Relaxed structures: Fm-3m NaBr(110) on F-43m InP(110)

1 cell of NaBr(110) on 1 of InP(110), with [1-10] along [1-10]; the film is strained by −0.1% and −0.1% in the plane and +0.1% along its normal. The learned potential PET-MAD placed the film on the substrate, for up to three pairs of terminations. DFT then relaxed up to 6 Å on each side of the interface, with the rest of the substrate held and the rest of the film rigid, and the same atoms of each slab alone.

The interface (9 Br, 11 In, 9 Na and 11 P atoms), relaxed in r2SCAN+rVV10:
40
Lattice="4.162 0 0 0 5.886 0 0 0 53.76" pbc="T T F"
P 2.079 4.235 6.871
In 4.16 5.468 7.532
In 2.084 2.93 9.092
P 0.002 1.466 9.191
P 2.082 4.383 11.225
In 0.002 5.865 11.285
P 0 1.472 13.332
In 2.081 2.943 13.332
In 0 0 15.412
P 2.081 4.415 15.412
P 0 1.472 17.494
In 2.081 2.943 17.494
In 0 0 19.575
P 2.081 4.415 19.575
P 0 1.472 21.656
In 2.081 2.943 21.656
In 4.159 5.87 23.71
P 2.078 4.399 23.754
P 4.156 1.502 25.772
In 2.075 2.967 25.884
In 4.154 5.67 27.59
P 2.073 4.28 28.051
Br 4.155 0.944 30.185
Na 4.149 3.785 30.246
Na 2.073 0.885 32.233
Br 2.069 3.837 32.309
Br 4.152 0.901 34.345
Na 4.151 3.845 34.363
Na 2.07 0.904 36.441
Br 2.07 3.847 36.441
Br 4.151 0.904 38.526
Na 4.151 3.847 38.526
Na 2.07 0.904 40.612
Br 2.07 3.847 40.612
Br 4.152 0.903 42.716
Na 4.148 3.846 42.665
Br 2.069 3.846 44.749
Na 2.078 0.905 44.878
Na 4.146 3.848 46.683
Br 4.158 0.903 46.911

The strained slab of Fm-3m NaBr(110) alone (9 Br and 9 Na atoms), relaxed in r2SCAN+rVV10:
18
Lattice="4.162 0 0 0 5.886 0 0 0 30.24" pbc="T T F"
Br 4.154 0.911 6.736
Na 4.146 3.855 6.962
Na 2.072 0.912 8.768
Br 2.067 3.855 8.897
Br 4.151 0.912 10.932
Na 4.149 3.856 10.978
Na 2.07 0.914 13.034
Br 2.07 3.857 13.034
Br 4.151 0.914 15.119
Na 4.151 3.857 15.119
Na 2.07 0.914 17.204
Br 2.07 3.857 17.204
Br 4.152 0.913 19.308
Na 4.148 3.856 19.257
Br 2.068 3.856 21.341
Na 2.077 0.915 21.47
Na 4.146 3.857 23.275
Br 4.157 0.912 23.504
